Relaxed structures: Pbcn FeAl3Si2(001) on Pm-3m KMgF3(100)

2 cells of FeAl3Si2(001) on 5 of KMgF3(100), with [1-10] along [012]; the film is strained by +3.9% and +3.9% in the plane and −1.3% along its normal. The learned potential PET-MAD placed the film on the substrate, for up to three pairs of terminations. DFT then relaxed up to 6 Å on each side of the interface, with the rest of the substrate held and the rest of the film rigid, and the same atoms of each slab alone.

The interface (36 Al, 75 F, 12 Fe, 25 K, 25 Mg and 24 Si atoms), relaxed in r2SCAN+rVV10:
197
Lattice="3.95 7.9 0 -7.9 3.95 0 0 0 46.08" pbc="T T F"
F -1.979 1.975 6.598
F -5.929 5.925 6.598
F -1.979 5.925 6.598
F 1.971 5.925 6.598
F -1.979 9.875 6.598
K -3.951 3.949 6.673
K -0.001 3.949 6.673
K -3.951 7.899 6.673
K -0.001 7.899 6.673
K 3.949 7.899 6.673
Mg -1.978 1.975 8.577
F -0.002 1.975 8.592
F -5.926 3.95 8.593
F -1.976 3.95 8.593
F 1.974 3.95 8.593
Mg -5.928 5.925 8.577
F -3.952 5.925 8.592
Mg -1.978 5.925 8.577
F -0.002 5.925 8.592
Mg 1.972 5.925 8.577
F -1.976 7.9 8.593
F 1.974 7.9 8.593
F -3.952 9.875 8.592
Mg -1.978 9.875 8.577
F -0.002 9.875 8.592
F -1.977 1.975 10.569
K -3.953 3.946 10.581
K -0.003 3.946 10.581
F -5.927 5.925 10.569
F -1.977 5.925 10.569
F 1.973 5.925 10.569
K -3.953 7.896 10.581
K -0.003 7.896 10.581
K 3.947 7.896 10.581
F -1.977 9.875 10.569
F -3.95 1.975 12.555
Mg -1.975 1.975 12.555
F 0 1.975 12.555
F -5.925 3.95 12.555
F -1.975 3.95 12.555
F 1.975 3.95 12.555
Mg -5.925 5.925 12.555
F -3.95 5.925 12.555
Mg -1.975 5.925 12.555
F 0 5.925 12.555
Mg 1.975 5.925 12.555
F -1.975 7.9 12.555
F 1.975 7.9 12.555
F -3.95 9.875 12.555
Mg -1.975 9.875 12.555
K 0 0 14.53
F -1.975 1.975 14.53
K -3.95 3.95 14.53
K 0 3.95 14.53
F -5.925 5.925 14.53
F -1.975 5.925 14.53
F 1.975 5.925 14.53
K -3.95 7.9 14.53
K 0 7.9 14.53
F -1.975 9.875 14.53
F -3.95 1.975 16.505
Mg -1.975 1.975 16.505
F 0 1.975 16.505
F -5.925 3.95 16.505
F -1.975 3.95 16.505
F 1.975 3.95 16.505
Mg -5.925 5.925 16.505
F -3.95 5.925 16.505
Mg -1.975 5.925 16.505
F 0 5.925 16.505
Mg 1.975 5.925 16.505
F -1.975 7.9 16.505
F 1.975 7.9 16.505
F -3.95 9.875 16.505
Mg -1.975 9.875 16.505
K 0 0 18.48
F -1.975 1.975 18.48
K -3.95 3.95 18.48
K 0 3.95 18.48
F -5.925 5.925 18.48
F -1.975 5.925 18.48
F 1.975 5.925 18.48
K -3.95 7.9 18.48
K 0 7.9 18.48
F -1.975 9.875 18.48
Mg -1.973 1.971 20.445
F -5.924 3.947 20.437
F -1.973 3.943 20.448
F -3.946 5.932 20.418
F 1.972 7.902 20.443
F -3.954 9.866 20.426
F 0.012 1.974 20.461
F 1.968 3.964 20.5
Mg -5.91 5.926 20.461
Mg -1.99 5.911 20.489
F -0.003 5.922 20.536
Mg 1.987 5.937 20.501
F -1.967 7.884 20.5
Mg -1.987 9.87 20.462
F -0.009 9.87 20.469
F -1.957 1.961 22.408
K -3.99 3.928 22.412
K 0.008 3.941 22.402
K -7.86 3.954 22.415
F -5.802 5.883 22.433
K 0 7.89 22.415
F -2.095 9.91 22.438
F -2.139 5.796 22.523
F 2.114 6.058 22.541
K -3.953 7.916 22.455
F -3.884 1.97 24.138
F -0.046 1.963 24.172
F -0.019 5.898 24.154
F -5.932 7.859 24.159
F -1.964 7.946 24.208
F -5.917 3.952 24.289
Mg -1.956 1.947 24.358
Mg -6.041 5.918 24.422
Mg -1.85 9.888 24.426
Mg -1.899 6.043 24.504
Mg 1.843 5.788 24.591
F -2.049 3.891 24.827
F 1.951 7.884 24.816
F -3.937 6.019 24.893
F -3.957 9.719 24.886
Al -2.069 3.751 26.795
Al -4.126 6.263 26.801
Al 1.774 8.16 26.788
Al -3.982 9.635 26.806
Si 1.409 3.496 27.131
Si -6.765 4.113 27.21
Si -0.873 6.087 27.181
Si -0.593 9.473 27.203
Fe -0.427 1.918 27.845
Fe 1.552 5.851 27.831
Fe -4.386 3.892 27.904
Fe -2.387 7.864 27.881
Si -4.671 8.131 28.74
Si -2.686 2.219 28.751
Si -2.74 5.494 28.778
Si 3.189 7.462 28.761
Al -0.295 4.24 28.867
Al -5.842 5.708 28.943
Al 0.071 7.673 28.914
Al -2.305 10.18 28.939
Al -0.389 1.834 30.149
Al 1.57 5.752 30.146
Al -4.347 3.78 30.173
Al -2.355 7.745 30.163
Al -2.785 1.935 31.407
Al -2.504 5.332 31.42
Al 3.406 7.308 31.414
Al -4.766 7.866 31.406
Si -0.103 4.135 31.588
Si -5.976 5.459 31.596
Si -0.051 7.434 31.596
Si -2.078 10.06 31.588
Fe -0.384 1.792 32.465
Fe -4.335 3.769 32.467
Fe 1.59 5.744 32.467
Fe -2.359 7.717 32.465
Si -2.03 3.482 33.342
Si -4.051 6.112 33.347
Si 1.874 8.087 33.347
Si -4.005 9.407 33.342
Al 1.456 3.374 33.514
Al -6.753 3.905 33.517
Al -0.828 5.88 33.517
Al -0.519 9.299 33.514
Al -0.411 1.836 34.776
Al -4.332 3.83 34.778
Al 1.592 5.805 34.778
Al -2.386 7.761 34.776
Al -1.916 3.772 36.03
Al -4.283 6.272 36.035
Al 1.642 8.247 36.035
Al -3.891 9.697 36.03
Si 1.199 3.557 36.217
Si -6.659 4.229 36.218
Si -0.734 6.204 36.218
Si -0.776 9.482 36.217
Fe -0.447 1.966 37.081
Fe -4.385 3.945 37.083
Fe 1.54 5.92 37.083
Fe -2.422 7.891 37.081
Si -2.843 2.204 37.859
Si -2.611 5.569 37.875
Si 3.314 7.543 37.875
Si -4.818 8.129 37.859
Al -0.253 4.376 38.187
Al -5.991 5.755 38.186
Al -0.066 7.73 38.186
Al -2.228 10.301 38.187
Al -0.841 1.782 39.469
Al -3.972 4.017 39.473
Al 1.953 5.992 39.473
Al -2.816 7.707 39.469

The strained slab of Pbcn FeAl3Si2(001) alone (36 Al, 12 Fe and 24 Si atoms), relaxed in r2SCAN+rVV10:
72
Lattice="3.95 7.9 0 -7.9 3.95 0 0 0 25.6" pbc="T T F"
Al -2.047 3.69 6.48
Al -4.167 6.274 6.481
Al 1.758 8.249 6.481
Al -4.022 9.615 6.48
Si 1.352 3.519 6.76
Si -6.784 4.1 6.761
Si -0.859 6.075 6.761
Si -0.623 9.444 6.76
Fe -0.404 1.902 7.5
Fe -4.409 3.859 7.5
Fe 1.516 5.834 7.5
Fe -2.379 7.827 7.5
Si -2.717 2.177 8.394
Si -2.723 5.465 8.395
Si 3.201 7.44 8.395
Si -4.692 8.102 8.394
Al -0.309 4.24 8.539
Al -5.888 5.673 8.542
Al 0.038 7.648 8.542
Al -2.284 10.165 8.539
Al -0.392 1.81 9.787
Al -4.365 3.778 9.788
Al 1.56 5.753 9.788
Al -2.367 7.735 9.787
Al -2.798 1.912 11.036
Al -2.511 5.307 11.043
Al 3.414 7.282 11.043
Al -4.773 7.837 11.036
Si -0.108 4.108 11.214
Si -5.981 5.432 11.222
Si -0.055 7.407 11.222
Si -2.083 10.033 11.214
Fe -0.389 1.765 12.091
Fe -4.34 3.742 12.093
Fe 1.585 5.717 12.093
Fe -2.364 7.689 12.091
Si -2.035 3.454 12.968
Si -4.056 6.085 12.973
Si 1.869 8.06 12.973
Si -4.01 9.379 12.968
Al 1.451 3.347 13.141
Al -6.758 3.877 13.143
Al -0.833 5.852 13.143
Al -0.524 9.272 13.141
Al -0.415 1.809 14.402
Al -4.337 3.802 14.405
Al 1.588 5.777 14.405
Al -2.391 7.734 14.402
Al -1.921 3.744 15.657
Al -4.288 6.245 15.661
Al 1.637 8.22 15.661
Al -3.896 9.669 15.657
Si 1.194 3.529 15.844
Si -6.663 4.201 15.844
Si -0.738 6.176 15.844
Si -0.781 9.454 15.844
Fe -0.451 1.938 16.707
Fe -4.389 3.917 16.709
Fe 1.536 5.892 16.709
Fe -2.426 7.863 16.707
Si -2.848 2.176 17.486
Si -2.615 5.541 17.502
Si 3.31 7.516 17.502
Si -4.823 8.101 17.486
Al -0.257 4.348 17.814
Al -5.995 5.727 17.812
Al -0.07 7.702 17.812
Al -2.232 10.273 17.814
Al -0.846 1.755 19.096
Al -3.977 3.99 19.099
Al 1.948 5.965 19.099
Al -2.821 7.68 19.096

The interface (36 Al, 75 F, 12 Fe, 25 K, 25 Mg and 24 Si atoms), relaxed in r2SCAN+rVV10:
197
Lattice="3.95 7.9 0 -7.9 3.95 0 0 0 48" pbc="T T F"
F -1.979 1.975 7.257
K -3.951 3.949 7.332
K -0.001 3.949 7.332
F -5.929 5.925 7.257
F -1.979 5.925 7.257
F 1.971 5.925 7.257
K -3.951 7.899 7.332
K -0.001 7.899 7.332
K 3.949 7.899 7.332
F -1.979 9.875 7.257
Mg -1.978 1.975 9.236
Mg -5.928 5.925 9.236
Mg -1.978 5.925 9.236
Mg 1.972 5.925 9.236
Mg -1.978 9.875 9.236
F -0.002 1.975 9.251
F -5.926 3.95 9.252
F -1.976 3.95 9.252
F 1.974 3.95 9.252
F -3.952 5.925 9.251
F -0.002 5.925 9.251
F -1.976 7.9 9.252
F 1.974 7.9 9.252
F -3.952 9.875 9.251
F -0.002 9.875 9.251
F -1.977 1.975 11.229
K -3.953 3.946 11.24
K -0.003 3.946 11.24
F -5.927 5.925 11.229
F -1.977 5.925 11.229
F 1.973 5.925 11.229
K -3.953 7.896 11.24
K -0.003 7.896 11.24
K 3.947 7.896 11.24
F -1.977 9.875 11.229
F -3.95 1.975 13.215
Mg -1.975 1.975 13.215
F 0 1.975 13.215
F -5.925 3.95 13.215
F -1.975 3.95 13.215
F 1.975 3.95 13.215
Mg -5.925 5.925 13.215
F -3.95 5.925 13.215
Mg -1.975 5.925 13.215
F 0 5.925 13.215
Mg 1.975 5.925 13.215
F -1.975 7.9 13.215
F 1.975 7.9 13.215
F -3.95 9.875 13.215
Mg -1.975 9.875 13.215
K 0 0 15.19
F -1.975 1.975 15.19
K -3.95 3.95 15.19
K 0 3.95 15.19
F -5.925 5.925 15.19
F -1.975 5.925 15.19
F 1.975 5.925 15.19
K -3.95 7.9 15.19
K 0 7.9 15.19
F -1.975 9.875 15.19
F -3.95 1.975 17.165
Mg -1.975 1.975 17.165
F 0 1.975 17.165
F -5.925 3.95 17.165
F -1.975 3.95 17.165
F 1.975 3.95 17.165
Mg -5.925 5.925 17.165
F -3.95 5.925 17.165
Mg -1.975 5.925 17.165
F 0 5.925 17.165
Mg 1.975 5.925 17.165
F -1.975 7.9 17.165
F 1.975 7.9 17.165
F -3.95 9.875 17.165
Mg -1.975 9.875 17.165
K 0 0 19.14
F -1.975 1.975 19.14
K -3.95 3.95 19.14
K 0 3.95 19.14
F -5.925 5.925 19.14
F -1.975 5.925 19.14
F 1.975 5.925 19.14
K -3.95 7.9 19.14
K 0 7.9 19.14
F -1.975 9.875 19.14
Mg -1.986 1.971 21.11
F -1.969 3.949 21.103
F 1.97 3.939 21.101
Mg -5.918 5.922 21.13
F -3.948 5.912 21.107
Mg -1.98 5.92 21.12
F -0.004 5.929 21.118
Mg 1.971 5.909 21.118
F -1.986 7.895 21.124
F -3.948 9.865 21.15
Mg -1.972 9.862 21.137
F -0.011 9.865 21.097
F -0.001 1.961 21.161
F -5.928 3.941 21.154
F 1.978 7.887 21.151
F -2.096 2.038 23.068
K -3.948 3.958 23.12
K -0.019 3.975 23.079
F 1.936 5.802 23.102
F -1.985 5.929 23.108
F -5.824 5.958 23.125
K -3.931 7.865 23.135
K -0.058 7.883 23.108
K -3.919 11.794 23.074
F -1.926 9.82 23.164
F 0.109 1.956 24.799
F 1.95 7.964 24.82
Mg -1.788 2.001 24.973
F -2.007 3.942 25.018
Mg 1.911 6.071 25.034
F -4.072 9.817 25.046
F -5.911 3.808 25.057
Mg -5.878 5.712 25.107
F -3.96 5.94 25.104
Mg -1.984 5.911 25.127
F -0.015 5.914 25.089
F -1.987 7.873 25.117
Mg -2.146 9.793 25.185
F 1.811 3.986 25.486
F -0.051 9.815 25.569
Al 1.338 3.733 27.206
Al -3.336 1.817 27.255
Al -0.816 1.791 27.754
Si -6.156 5.503 28.197
Al -3.493 7.978 28.332
Al -3.737 4.653 28.363
Al 2.235 6.701 28.361
Si -0.508 4.485 28.599
Si -0.21 7.741 28.611
Si -2.358 10.345 28.562
Fe 0.103 0.219 29.31
Fe 2.072 4.306 29.314
Fe -1.921 6.211 29.296
Fe -4.032 2.263 29.366
Si 1.754 8.648 30.084
Al 0.309 2.575 30.224
Si -2.229 3.727 30.19
Si -4.264 6.432 30.215
Si -4.191 9.776 30.222
Al -5.429 4.076 30.391
Al 0.521 6.015 30.395
Al -1.818 8.547 30.411
Al 0.068 0.207 31.601
Al -3.904 2.128 31.639
Al -1.919 6.086 31.594
Al -5.85 8.045 31.614
Al -2.013 3.684 32.874
Al -4.29 6.197 32.865
Al 1.635 8.172 32.865
Al -3.988 9.608 32.874
Si 0.384 2.473 33.042
Si -1.591 8.398 33.042
Si -5.489 3.797 33.05
Si 0.436 5.772 33.05
Fe -3.849 2.107 33.921
Fe -7.797 4.08 33.919
Fe -1.872 6.055 33.919
Fe -5.824 8.032 33.921
Si -1.543 1.819 34.796
Si -3.564 4.45 34.801
Si 2.361 6.425 34.801
Si -3.518 7.744 34.796
Al -0.341 4.217 34.971
Al -5.957 5.662 34.969
Al -0.032 7.637 34.969
Al -2.316 10.142 34.971
Al -3.84 2.163 36.212
Al -5.815 8.088 36.212
Al 0.09 0.195 36.251
Al -1.885 6.12 36.251
Al -1.488 2.081 37.526
Al -3.782 4.586 37.487
Al 2.143 6.561 37.487
Al -3.463 8.006 37.526
Si -0.248 4.507 37.646
Si -2.222 10.432 37.646
Si -6.162 5.851 37.672
Si -0.237 7.826 37.672
Fe -3.921 2.257 38.485
Fe 2.004 4.232 38.485
Fe 0.042 0.285 38.559
Fe -1.933 6.21 38.559
Si -2.08 3.959 39.33
Si -4.055 9.884 39.33
Si -4.217 6.38 39.37
Si 1.708 8.355 39.37
Al 0.225 2.652 39.572
Al -5.514 4.081 39.569
Al 0.411 6.056 39.569
Al -1.75 8.577 39.572
Al -3.463 2.292 40.809
Al -5.438 8.217 40.809

The strained slab of Pbcn FeAl3Si2(001) alone (36 Al, 12 Fe and 24 Si atoms), relaxed in r2SCAN+rVV10:
72
Lattice="3.95 7.9 0 -7.9 3.95 0 0 0 26.88" pbc="T T F"
Al 1.533 3.795 6.547
Al -2.822 1.534 7.003
Al -0.346 1.921 6.96
Al 2.25 6.603 7.847
Al -3.483 7.902 7.825
Al -3.7 4.555 7.875
Si -5.991 5.673 8.037
Si -0.45 4.375 8.136
Si -2.378 10.262 8.14
Si -0.234 7.667 8.155
Fe -7.783 4.116 8.839
Fe -4.036 2.171 8.892
Fe 2.065 4.172 8.878
Fe -1.905 6.115 8.855
Si 1.756 8.544 9.609
Si -2.238 3.659 9.73
Al 0.153 2.497 9.802
Si -4.2 6.404 9.773
Si -4.223 9.67 9.764
Al -5.429 3.975 9.929
Al 0.542 5.949 9.923
Al -1.845 8.457 9.958
Al -7.852 4.043 11.135
Al -1.896 5.981 11.143
Al -3.89 2.028 11.163
Al -5.892 7.95 11.155
Al -2.03 3.581 12.413
Al -4.307 6.094 12.404
Al 1.618 8.069 12.404
Al -4.005 9.505 12.413
Si 0.367 2.37 12.581
Si -5.506 3.694 12.589
Si 0.419 5.669 12.589
Si -1.608 8.295 12.581
Fe -3.866 2.004 13.46
Fe -7.814 3.977 13.458
Fe -1.89 5.952 13.458
Fe -5.841 7.929 13.46
Si -1.56 1.716 14.335
Si -3.582 4.347 14.34
Si 2.344 6.322 14.34
Si -3.535 7.641 14.335
Al -0.359 4.114 14.51
Al -5.974 5.559 14.507
Al -0.049 7.534 14.507
Al -2.334 10.039 14.51
Al -3.857 2.06 15.751
Al -7.828 4.042 15.79
Al -1.903 6.017 15.79
Al -5.832 7.985 15.751
Al -3.8 4.483 17.026
Al 2.125 6.458 17.026
Al -1.505 1.978 17.065
Al -3.48 7.903 17.065
Si -0.265 4.404 17.184
Si -6.18 5.748 17.211
Si -0.255 7.723 17.211
Si -2.24 10.329 17.184
Fe -3.939 2.154 18.024
Fe 1.986 4.129 18.024
Fe 0.025 0.182 18.098
Fe -1.95 6.107 18.098
Si -2.097 3.856 18.868
Si -4.234 6.277 18.909
Si 1.691 8.252 18.909
Si -4.072 9.781 18.868
Al 0.208 2.549 19.111
Al -5.532 3.978 19.108
Al 0.393 5.953 19.108
Al -1.767 8.474 19.111
Al -3.481 2.189 20.348
Al -5.455 8.114 20.348

The interface (36 Al, 75 F, 12 Fe, 25 K, 25 Mg and 24 Si atoms), relaxed in r2SCAN+rVV10:
197
Lattice="3.95 7.9 0 -7.9 3.95 0 0 0 48" pbc="T T F"
F -3.953 1.976 7.17
F -0.003 1.976 7.17
F -5.934 3.95 7.17
F -1.984 3.95 7.17
F 1.966 3.949 7.17
F -3.953 5.926 7.17
F -0.003 5.926 7.17
F -1.984 7.899 7.17
F 1.966 7.899 7.17
F -3.953 9.876 7.17
Mg -1.979 1.976 7.279
Mg -5.929 5.926 7.279
Mg -1.979 5.926 7.279
Mg 1.971 5.926 7.279
Mg -1.979 9.876 7.279
F -1.976 1.975 9.218
K -3.953 3.949 9.164
K -0.003 3.949 9.164
F -5.926 5.925 9.218
F -1.976 5.925 9.218
F 1.974 5.925 9.218
K -3.953 7.899 9.164
K -0.003 7.899 9.164
K 3.947 7.899 9.164
F -1.976 9.875 9.218
Mg -1.974 1.976 11.199
F -0.002 1.974 11.191
F -5.929 3.951 11.192
F -1.979 3.95 11.192
F 1.971 3.95 11.192
Mg -5.924 5.926 11.199
F -3.952 5.925 11.191
Mg -1.974 5.926 11.199
F -0.002 5.924 11.191
Mg 1.976 5.926 11.199
F -1.979 7.901 11.192
F 1.971 7.901 11.192
F -3.952 9.874 11.191
Mg -1.974 9.876 11.199
F -0.002 9.874 11.191
K 0 0 13.18
F -1.975 1.975 13.18
K -3.95 3.95 13.18
K 0 3.95 13.18
F -5.925 5.925 13.18
F -1.975 5.925 13.18
F 1.975 5.925 13.18
K -3.95 7.9 13.18
K 0 7.9 13.18
F -1.975 9.875 13.18
F -3.95 1.975 15.155
Mg -1.975 1.975 15.155
F 0 1.975 15.155
F -5.925 3.95 15.155
F -1.975 3.95 15.155
F 1.975 3.95 15.155
Mg -5.925 5.925 15.155
F -3.95 5.925 15.155
Mg -1.975 5.925 15.155
F 0 5.925 15.155
Mg 1.975 5.925 15.155
F -1.975 7.9 15.155
F 1.975 7.9 15.155
F -3.95 9.875 15.155
Mg -1.975 9.875 15.155
K 0 0 17.13
F -1.975 1.975 17.13
K -3.95 3.95 17.13
K 0 3.95 17.13
F -5.925 5.925 17.13
F -1.975 5.925 17.13
F 1.975 5.925 17.13
K -3.95 7.9 17.13
K 0 7.9 17.13
F -1.975 9.875 17.13
F -3.95 1.975 19.105
Mg -1.975 1.975 19.105
F 0 1.975 19.105
F -5.925 3.95 19.105
F -1.975 3.95 19.105
F 1.975 3.95 19.105
Mg -5.925 5.925 19.105
F -3.95 5.925 19.105
Mg -1.975 5.925 19.105
F 0 5.925 19.105
Mg 1.975 5.925 19.105
F -1.975 7.9 19.105
F 1.975 7.9 19.105
F -3.95 9.875 19.105
Mg -1.975 9.875 19.105
K -0.006 0.013 21.089
F -1.988 1.978 21.086
K -3.945 3.947 21.097
K -0.01 3.935 21.09
F -1.895 5.929 21.114
F 1.891 5.934 21.104
F -5.909 5.974 21.073
K -3.949 7.904 21.074
K -0.008 7.927 21.101
F -1.997 9.833 21.083
F 0.002 1.988 22.995
F -5.926 3.953 22.974
Mg -5.911 5.945 23.043
F -3.922 5.954 23.01
F -4.001 9.887 23.034
F -0.017 9.879 23.04
Mg -1.986 1.982 23.085
F -1.961 3.97 23.086
F 1.94 4.023 23.12
Mg -1.969 5.901 23.105
Mg 1.939 5.976 23.073
F -1.956 7.858 23.126
F 1.952 7.897 23.085
Mg -1.993 9.868 23.064
F -0.007 5.935 23.427
F -5.902 5.925 24.942
K -3.945 7.956 24.853
F -1.964 1.982 25.003
K -7.735 4.131 25.04
F -2.061 9.892 24.986
K -4.156 3.759 25.122
K -0.003 3.717 25.201
F -2.385 5.674 25.393
K 0.042 8.163 25.387
F 2.306 6.286 25.532
Al -2.741 5.918 27.163
Al 2.553 6.05 27.323
Si -5.091 7.603 27.739
Al -2.329 8.12 28.167
Si -4.963 5.275 28.331
Al -0.471 1.594 28.387
Al -2.245 10.922 28.394
Al -0.148 4.939 28.495
Si -2.779 2.725 28.611
Si 0.909 7.322 28.759
Fe 1.316 3.009 29.326
Fe -2.572 4.989 29.315
Fe 3.314 7.204 29.309
Fe -0.549 9.124 29.355
Al 2.072 5.229 30.075
Si -1.058 6.777 30.146
Al -4.058 6.908 30.177
Si -0.943 3.379 30.279
Si -6.813 4.733 30.256
Si -3.028 9.321 30.277
Al -4.442 3.552 30.382
Al 1.838 8.936 30.459
Al 1.462 3.088 31.613
Al -2.562 5.058 31.625
Al 3.338 7.047 31.635
Al -0.61 8.998 31.627
Al -0.989 3.142 32.883
Al -6.612 4.579 32.892
Al -0.687 6.554 32.892
Al -2.964 9.067 32.883
Si -4.215 3.368 33.059
Si 1.709 5.343 33.059
Si -4.163 6.667 33.068
Si 1.762 8.642 33.068
Fe 1.429 3 33.937
Fe -2.523 4.977 33.939
Fe 3.402 6.952 33.939
Fe -0.547 8.925 33.937
Si -0.264 1.395 34.819
Si -0.217 4.69 34.813
Si -2.239 7.32 34.819
Si -2.192 10.615 34.813
Al -2.656 2.607 34.986
Al -4.941 5.112 34.989
Al 0.984 7.087 34.989
Al -4.631 8.532 34.986
Al -2.514 5.033 36.23
Al 3.411 7.008 36.23
Al 1.415 3.065 36.269
Al -0.56 8.99 36.269
Al -0.482 1.531 37.505
Al -0.162 4.951 37.544
Al -2.457 7.456 37.505
Al -2.137 10.876 37.544
Si -2.862 2.797 37.69
Si -4.847 5.402 37.663
Si 1.078 7.377 37.663
Si -4.837 8.722 37.69
Fe -2.596 5.127 38.503
Fe 3.329 7.102 38.503
Fe 1.368 3.155 38.577
Fe -0.607 9.08 38.577
Si -6.679 4.854 39.347
Si -0.754 6.829 39.347
Si -0.916 3.325 39.388
Si -2.891 9.25 39.388
Al -4.374 3.547 39.59
Al 1.551 5.522 39.59
Al -4.189 6.951 39.587
Al 1.736 8.926 39.587
Al -2.138 5.162 40.827
Al -4.112 11.087 40.827
